Relaxed structures: I4/m Ba2CaWO6(001) on Fd-3m Si(100)

2 cells of Ba2CaWO6(001) on 5 of Si(100), with [1-10] along [01-3]; the film is strained by +2.5% and +2.5% in the plane and −0.9% along its normal. The learned potential PET-MAD placed the film on the substrate, for up to three pairs of terminations. DFT then relaxed up to 6 Å on each side of the interface, with the rest of the substrate held and the rest of the film rigid, and the same atoms of each slab alone.

The interface (20 Ba, 10 Ca, 10 H, 60 O, 85 Si and 10 W atoms), relaxed in r2SCAN+rVV10:
195
Lattice="3.8403 7.6806 0 -7.6806 3.8403 0 0 0 57.6" pbc="T T F"
H -1.918 1.659 6.95
H -5.758 5.5 6.95
H -1.918 5.5 6.95
H 1.923 5.5 6.95
H -1.918 9.34 6.95
H -5.766 3.691 8.1
H -1.926 3.691 8.1
H -5.766 7.531 8.1
H -1.926 7.531 8.1
H 1.915 7.531 8.1
Si -1.921 2.223 8.324
Si -5.761 6.063 8.324
Si -1.92 6.063 8.324
Si 1.92 6.063 8.324
Si -1.921 9.904 8.324
Si -0.001 1.895 9.615
Si -3.842 5.736 9.615
Si -0.001 5.736 9.615
Si -3.842 9.576 9.615
Si -0.001 9.576 9.615
Si -3.84 3.818 10.971
Si 0 3.818 10.971
Si -3.84 7.658 10.971
Si 0 7.658 10.971
Si -3.84 11.498 10.971
Si -5.761 3.842 12.327
Si -1.921 3.842 12.327
Si 1.92 3.842 12.327
Si -1.921 7.683 12.327
Si 1.92 7.683 12.327
Si -1.92 1.92 13.682
Si -5.76 5.76 13.682
Si -1.92 5.76 13.682
Si 1.92 5.76 13.682
Si -1.92 9.601 13.682
Si -3.84 1.92 15.04
Si 0 1.92 15.04
Si -3.84 5.76 15.04
Si 0 5.76 15.04
Si -3.84 9.601 15.04
Si 0 0 16.397
Si -3.84 3.84 16.397
Si 0 3.84 16.397
Si -3.84 7.681 16.397
Si 0 7.681 16.397
Si -5.76 3.84 17.755
Si -1.92 3.84 17.755
Si 1.92 3.84 17.755
Si -1.92 7.681 17.755
Si 1.92 7.681 17.755
Si -1.92 1.92 19.113
Si -5.76 5.76 19.113
Si -1.92 5.76 19.113
Si 1.92 5.76 19.113
Si -1.92 9.601 19.113
Si -3.84 1.92 20.471
Si 0 1.92 20.471
Si -3.84 5.76 20.471
Si 0 5.76 20.471
Si -3.84 9.601 20.471
Si 0 0 21.828
Si -3.84 3.84 21.828
Si 0 3.84 21.828
Si -3.84 7.681 21.828
Si 0 7.681 21.828
Si -5.76 3.84 23.186
Si -1.92 3.84 23.186
Si 1.92 3.84 23.186
Si -1.92 7.681 23.186
Si 1.92 7.681 23.186
Si -1.92 1.92 24.544
Si -5.76 5.76 24.544
Si -1.92 5.76 24.544
Si 1.92 5.76 24.544
Si -1.92 9.601 24.544
Si 0.027 1.941 25.89
Si -3.849 5.683 25.887
Si 0.026 5.795 25.934
Si -0.026 9.489 25.89
Si -3.849 9.645 25.918
Si -3.927 3.696 27.213
Si 0.079 3.856 27.243
Si -3.845 7.643 27.161
Si 0.002 0.081 27.308
Si 0.022 7.668 27.41
Si -1.942 3.722 28.403
Si -5.663 7.606 28.644
Si -2.029 7.572 28.625
Si -5.772 3.742 28.738
Si 1.993 7.865 28.771
Si -2.542 5.523 29.644
Si 2.536 5.799 29.746
Si -1.001 2.25 29.931
Si -2.808 9.423 29.916
Si -4.974 5.633 30.003
O -1.346 2.627 31.59
O -2.52 9.339 31.583
Ba -3.929 2.625 31.659
O -5.318 5.533 31.686
Ba 1.096 4.195 31.95
Ba -0.259 0.244 32.019
O 0.438 7.516 32.182
Ba -2.227 6.714 32.297
O -3.414 4.569 33.654
O -4.397 7.156 33.831
Ca -1.358 3.352 33.884
O -5.927 3.637 33.864
O -0.299 5.507 33.913
O 2.353 6.393 33.918
Ca -3.177 9.243 33.91
O 0.778 2.284 33.972
W -5.131 5.378 33.959
W 0.634 7.297 33.982
O -2.352 1.315 34.224
O -1.124 8.139 34.302
O -4.979 5.336 35.781
O 0.676 7.05 35.926
Ba -4.191 2.426 36.029
Ba 1.562 4.478 35.999
Ba -0.419 0.526 36.064
Ba -2.14 6.307 36.093
O -1.32 3.462 36.155
O -3.248 9.242 36.158
O -2.116 1.674 38.078
O 0.461 2.613 38.077
O -6.239 3.279 38.078
W -1.3 3.436 38.077
O -3.064 4.255 38.072
O -0.478 5.199 38.078
Ca -5.141 5.357 38.077
O 2.696 6.176 38.072
Ca 0.62 7.277 38.077
O -4.036 7.434 38.078
O -1.459 8.374 38.077
W -3.22 9.197 38.077
O -1.301 3.44 39.986
O -3.221 9.2 39.986
Ba -0.34 0.555 40.153
Ba -4.18 2.476 40.153
Ba 1.58 4.397 40.153
Ba -2.26 6.316 40.153
O -5.139 5.358 40.32
O 0.621 7.278 40.32
O -2.398 1.359 42.231
O 0.776 2.335 42.226
Ca -1.3 3.437 42.23
O -5.957 3.594 42.231
O -3.379 4.533 42.23
W -5.141 5.356 42.23
O -0.196 5.514 42.231
O 2.381 6.454 42.23
O -4.319 7.119 42.231
W 0.62 7.277 42.23
O -1.144 8.096 42.226
Ca -3.221 9.197 42.23
O -5.142 5.36 44.139
O 0.619 7.28 44.139
Ba -0.34 0.556 44.306
Ba -4.18 2.475 44.306
Ba 1.58 4.396 44.306
Ba -2.26 6.317 44.306
O -1.299 3.438 44.473
O -3.219 9.198 44.473
Ca -5.142 5.354 46.301
Ca 0.619 7.274 46.301
O -2.109 1.672 46.378
O 0.46 2.622 46.386
O -6.25 3.278 46.391
W -1.302 3.434 46.404
O -3.066 4.244 46.38
O -0.49 5.198 46.391
O 2.695 6.164 46.38
O -4.03 7.433 46.378
O -1.46 8.383 46.386
W -3.222 9.194 46.404
O -1.307 3.43 48.338
O -3.227 9.191 48.338
Ba -0.341 0.559 48.528
Ba -4.18 2.481 48.532
Ba 1.58 4.401 48.532
O -5.13 5.374 48.466
Ba -2.261 6.32 48.528
O 0.63 7.294 48.466
W -5.139 5.362 50.26
W 0.622 7.282 50.26
O 0.849 2.356 50.45
O -5.976 3.669 50.441
O -0.216 5.59 50.441
O -1.071 8.116 50.45
O -2.382 1.288 50.473
O -3.45 4.521 50.453
O 2.311 6.441 50.453
O -4.303 7.049 50.473
Ca -1.301 3.438 50.616
Ca -3.222 9.199 50.616

The strained slab of I4/m Ba2CaWO6(001) alone (20 Ba, 10 Ca, 60 O and 10 W atoms), relaxed in r2SCAN+rVV10:
100
Lattice="3.8403 7.6806 0 -7.6806 3.8403 0 0 0 32" pbc="T T F"
O -1.545 2.807 6.563
O -3.465 8.567 6.563
Ba -0.461 0.594 6.903
Ba -3.967 2.343 6.903
Ba 1.794 4.262 6.903
O -5.057 5.418 6.878
Ba -2.381 6.353 6.903
O 0.702 7.34 6.878
O -5.963 3.493 8.637
O -0.203 5.413 8.636
Ca -1.274 3.355 8.72
Ca -3.194 9.115 8.72
O 0.793 2.242 8.792
O -3.373 4.407 8.779
W -5.136 5.233 8.768
O 2.387 6.327 8.778
W 0.625 7.153 8.768
O -1.128 8.003 8.793
O -2.378 1.224 8.971
O -4.299 6.984 8.971
O -5.199 5.092 10.686
O 0.563 7.012 10.686
Ba -0.321 0.461 10.886
Ba -4.172 2.385 10.887
Ba 1.589 4.305 10.887
Ba -2.241 6.222 10.886
O -1.275 3.354 11.01
O -3.196 9.114 11.01
O -2.105 1.567 12.917
O 0.473 2.506 12.916
O -6.227 3.171 12.917
W -1.289 3.329 12.916
O -3.053 4.148 12.912
O -0.467 5.092 12.917
Ca -5.129 5.25 12.916
O 2.708 6.068 12.912
Ca 0.631 7.17 12.916
O -4.025 7.327 12.917
O -1.447 8.267 12.916
W -3.209 9.089 12.916
O -1.29 3.333 14.825
O -3.21 9.093 14.825
Ba -0.328 0.448 14.992
Ba -4.168 2.369 14.993
Ba 1.592 4.289 14.993
Ba -2.249 6.209 14.992
O -5.128 5.251 15.159
O 0.633 7.171 15.159
O -2.387 1.251 17.071
O 0.788 2.228 17.065
Ca -1.289 3.329 17.07
O -5.945 3.487 17.071
O -3.367 4.426 17.07
W -5.129 5.249 17.069
O -0.185 5.407 17.071
O 2.393 6.346 17.07
O -4.307 7.012 17.071
W 0.631 7.169 17.069
O -1.133 7.989 17.065
Ca -3.209 9.09 17.07
O -5.13 5.253 18.979
O 0.63 7.173 18.979
Ba -0.328 0.449 19.146
Ba -4.169 2.368 19.146
Ba 1.592 4.288 19.146
Ba -2.248 6.21 19.146
O -1.287 3.331 19.313
O -3.208 9.091 19.313
Ca -5.13 5.247 21.14
Ca 0.63 7.167 21.14
O -2.098 1.565 21.218
O 0.471 2.515 21.226
O -6.239 3.171 21.23
W -1.29 3.327 21.244
O -3.054 4.137 21.22
O -0.478 5.091 21.23
O 2.706 6.057 21.22
O -4.018 7.325 21.218
O -1.449 8.276 21.226
W -3.21 9.087 21.244
O -1.296 3.323 23.178
O -3.216 9.084 23.178
O -5.119 5.266 23.305
O 0.642 7.187 23.305
Ba -0.329 0.452 23.368
Ba -4.168 2.374 23.371
Ba 1.592 4.294 23.371
Ba -2.249 6.213 23.368
W -5.127 5.255 25.099
W 0.633 7.175 25.099
O 0.86 2.248 25.289
O -5.965 3.562 25.281
O -3.438 4.413 25.292
O -0.204 5.482 25.281
O 2.322 6.334 25.292
O -4.291 6.942 25.313
O -1.06 8.009 25.289
O 1.469 8.862 25.313
Ca -1.29 3.331 25.455
Ca -3.21 9.091 25.455

The interface (20 Ba, 10 Ca, 10 H, 60 O, 85 Si and 10 W atoms), relaxed in r2SCAN+rVV10:
195
Lattice="3.8403 7.6806 0 -7.6806 3.8403 0 0 0 57.6" pbc="T T F"
H -1.918 1.659 6.84
H -5.758 5.5 6.84
H -1.918 5.5 6.84
H 1.923 5.5 6.84
H -1.918 9.34 6.84
H -5.766 3.691 7.99
H -1.926 3.691 7.99
H -5.766 7.531 7.99
H -1.926 7.531 7.99
H 1.915 7.531 7.99
Si -1.921 2.223 8.214
Si -5.761 6.063 8.214
Si -1.92 6.063 8.214
Si 1.92 6.063 8.214
Si -1.921 9.904 8.214
Si -0.001 1.895 9.505
Si -3.842 5.736 9.505
Si -0.001 5.736 9.505
Si -3.842 9.576 9.505
Si -0.001 9.576 9.505
Si -3.84 3.818 10.862
Si 0 3.818 10.862
Si -3.84 7.658 10.862
Si 0 7.658 10.862
Si -3.84 11.498 10.862
Si -5.761 3.842 12.218
Si -1.921 3.842 12.218
Si 1.92 3.842 12.218
Si -1.921 7.683 12.218
Si 1.92 7.683 12.218
Si -1.92 1.92 13.572
Si -5.76 5.76 13.572
Si -1.92 5.76 13.572
Si 1.92 5.76 13.572
Si -1.92 9.601 13.572
Si -3.84 1.92 14.93
Si 0 1.92 14.93
Si -3.84 5.76 14.93
Si 0 5.76 14.93
Si -3.84 9.601 14.93
Si 0 0 16.288
Si -3.84 3.84 16.288
Si 0 3.84 16.288
Si -3.84 7.681 16.288
Si 0 7.681 16.288
Si -5.76 3.84 17.646
Si -1.92 3.84 17.646
Si 1.92 3.84 17.646
Si -1.92 7.681 17.646
Si 1.92 7.681 17.646
Si -1.92 1.92 19.003
Si -5.76 5.76 19.003
Si -1.92 5.76 19.003
Si 1.92 5.76 19.003
Si -1.92 9.601 19.003
Si -3.84 1.92 20.361
Si 0 1.92 20.361
Si -3.84 5.76 20.361
Si 0 5.76 20.361
Si -3.84 9.601 20.361
Si 0 0 21.719
Si -3.84 3.84 21.719
Si 0 3.84 21.719
Si -3.84 7.681 21.719
Si 0 7.681 21.719
Si -5.76 3.84 23.077
Si -1.92 3.84 23.077
Si 1.92 3.84 23.077
Si -1.92 7.681 23.077
Si 1.92 7.681 23.077
Si -1.92 1.92 24.434
Si -5.76 5.76 24.434
Si -1.92 5.76 24.434
Si 1.92 5.76 24.434
Si -1.92 9.601 24.434
Si -0.005 1.919 25.813
Si 0.008 5.726 25.799
Si -3.855 5.84 25.775
Si 0.005 9.53 25.776
Si -3.832 9.657 25.81
Si -3.864 3.846 26.979
Si -0.06 0.038 27.234
Si 0.016 3.818 27.187
Si 0.02 7.606 27.211
Si -3.857 7.766 27.193
Si -2.01 3.851 28.36
Si -5.734 3.916 28.455
Si 1.917 3.91 28.583
Si -1.931 7.571 28.574
Si 1.89 7.691 28.692
Si -1.124 9.624 29.311
Si -4.943 5.799 29.56
Si -2.638 2.066 29.709
Si -2.57 5.582 29.832
Si 2.08 5.756 30.094
O -2.008 5.261 31.352
O 1.261 5.945 31.547
Ca -6.459 5.169 31.907
Ca -0.617 7.174 31.865
O -5.148 7.358 32.149
O -0.821 2.51 32.213
W -2.636 3.06 32.233
O -4.269 3.936 32.175
W -4.247 9.002 32.151
O -3.658 10.786 32.161
O -2.595 8.267 32.327
O 0.502 9.157 32.686
O -2.247 3.866 33.885
Ba 0.426 4.232 33.937
O -4.846 9.279 33.919
Ba -3.487 6.13 33.991
O -6.33 5.186 34.178
O -0.578 6.865 34.156
Ba 2.39 8.013 34.155
Ba -1.624 10.074 34.178
O -2.342 7.991 36
O 0.236 8.892 35.972
O -0.422 2.214 36.071
Ca -2.489 3.326 36.09
O -4.598 4.372 36.106
W -6.34 5.246 36.091
O -5.499 6.976 36.077
W -0.589 7.102 36.065
Ca -4.445 9.053 36.115
O -3.344 11.149 36.125
O 1.172 6.33 36.187
O -1.445 5.398 36.254
O -6.354 5.259 37.989
O -0.593 7.179 37.989
Ba 0.368 4.295 38.156
Ba -3.472 6.216 38.157
Ba 2.288 8.136 38.157
Ba -1.552 10.055 38.156
O -2.511 3.337 38.323
O -4.431 9.098 38.323
O -0.751 2.513 40.234
W -2.513 3.336 40.233
O -4.277 4.155 40.229
O -1.691 5.098 40.234
Ca -6.353 5.256 40.233
O 1.484 6.075 40.229
Ca -0.592 7.176 40.233
O -5.249 7.333 40.235
O -2.671 8.273 40.234
W -4.433 9.096 40.233
O 0.512 9.254 40.235
O -3.611 10.859 40.234
O -2.514 3.339 42.143
O -4.434 9.1 42.143
Ba 0.368 4.296 42.31
Ba -3.472 6.215 42.31
Ba 2.288 8.135 42.31
Ba -1.552 10.056 42.31
O -6.351 5.257 42.477
O -0.591 7.177 42.477
O -0.436 2.235 44.383
Ca -2.513 3.336 44.387
O -4.591 4.433 44.387
W -6.353 5.256 44.387
O -1.408 5.413 44.388
O 1.169 6.353 44.387
O -5.531 7.018 44.388
W -0.592 7.176 44.387
O -2.356 7.995 44.383
O 0.23 8.938 44.388
Ca -4.433 9.096 44.387
O -3.329 11.174 44.388
O -6.375 5.272 46.29
O -0.615 7.192 46.29
Ba 0.351 4.301 46.423
Ba -3.482 6.227 46.425
Ba 2.278 8.147 46.425
Ba -1.569 10.062 46.423
O -2.358 3.262 46.623
O -4.278 9.022 46.623
O -4.249 4.154 48.348
O 1.512 6.074 48.348
W -2.489 3.33 48.542
O -1.671 5.099 48.519
O -5.233 7.327 48.531
W -4.409 9.09 48.542
O 0.527 9.248 48.531
O -3.591 10.86 48.519
Ca -6.377 5.275 48.583
Ca -0.616 7.195 48.583
O -0.74 2.518 48.669
O -2.66 8.279 48.669
O -2.659 3.427 50.431
Ba 0.383 4.507 50.413
Ba -3.619 6.074 50.414
Ba 2.142 7.995 50.414
O -4.579 9.187 50.431
Ba -1.537 10.267 50.413
O -5.845 4.996 50.756
O -0.084 6.917 50.756

The strained slab of I4/m Ba2CaWO6(001) alone (20 Ba, 10 Ca, 60 O and 10 W atoms), relaxed in r2SCAN+rVV10:
100
Lattice="3.8403 7.6806 0 -7.6806 3.8403 0 0 0 32" pbc="T T F"
Ca -6.345 5.274 6.545
Ca -0.584 7.197 6.545
O -0.815 2.514 6.742
O -4.194 4.191 6.694
O -1.663 5.043 6.693
O 1.566 6.111 6.705
O -5.26 7.426 6.749
O -2.735 8.274 6.734
O 0.501 9.345 6.743
O -3.585 10.805 6.685
W -2.507 3.364 6.911
W -4.423 9.125 6.911
Ba 0.376 4.316 8.64
Ba -3.466 6.238 8.644
Ba 2.294 8.157 8.643
Ba -1.544 10.076 8.648
O -2.518 3.401 8.7
O -4.421 9.165 8.7
O -6.337 5.245 8.823
O -0.58 7.173 8.823
O -0.427 2.243 10.765
O -4.581 4.463 10.791
W -6.344 5.27 10.761
O -1.393 5.43 10.792
O 1.179 6.384 10.789
O -5.534 7.036 10.762
W -0.584 7.191 10.761
O -2.348 8.003 10.768
O 0.226 8.957 10.765
O -3.313 11.19 10.795
Ca -2.504 3.353 10.865
Ca -4.426 9.113 10.865
O -6.347 5.283 12.688
O -0.587 7.203 12.688
Ba 0.374 4.318 12.855
Ba -3.466 6.239 12.855
Ba 2.295 8.159 12.855
Ba -1.546 10.079 12.855
O -2.505 3.361 13.022
O -4.425 9.121 13.022
O -0.745 2.536 14.932
W -2.506 3.359 14.932
O -4.27 4.178 14.928
O -1.684 5.121 14.933
Ca -6.346 5.279 14.932
O 1.49 6.098 14.928
Ca -0.586 7.2 14.932
O -5.242 7.357 14.933
O -2.665 8.296 14.932
W -4.426 9.119 14.932
O 0.518 9.277 14.933
O -3.604 10.882 14.933
O -2.507 3.362 16.841
O -4.427 9.123 16.841
Ba 0.375 4.319 17.008
Ba -3.466 6.238 17.008
Ba 2.295 8.159 17.008
Ba -1.546 10.08 17.008
O -6.345 5.281 17.175
O -0.585 7.201 17.175
O -0.43 2.258 19.081
Ca -2.506 3.359 19.085
O -4.585 4.456 19.085
W -6.346 5.279 19.085
O -1.402 5.437 19.087
O 1.176 6.376 19.085
O -5.524 7.042 19.086
W -0.586 7.199 19.085
O -2.35 8.018 19.081
O 0.236 8.962 19.086
Ca -4.426 9.12 19.085
O -3.322 11.197 19.087
O -6.369 5.295 20.989
O -0.609 7.215 20.989
Ba 0.357 4.324 21.122
Ba -3.476 6.25 21.123
Ba 2.285 8.171 21.123
Ba -1.563 10.085 21.122
O -2.352 3.285 21.321
O -4.272 9.045 21.321
O -4.242 4.177 23.046
O 1.518 6.098 23.046
W -2.482 3.353 23.24
O -1.664 5.123 23.217
O -5.227 7.351 23.229
W -4.402 9.114 23.24
O 0.534 9.271 23.229
O -3.585 10.883 23.217
Ca -6.37 5.298 23.281
Ca -0.61 7.218 23.281
O -0.734 2.542 23.367
O -2.654 8.302 23.367
O -2.653 3.45 25.13
Ba 0.39 4.53 25.111
Ba -3.612 6.098 25.112
Ba 2.148 8.018 25.112
O -4.573 9.21 25.13
Ba -1.531 10.291 25.111
O -5.838 5.02 25.455
O -0.078 6.94 25.455
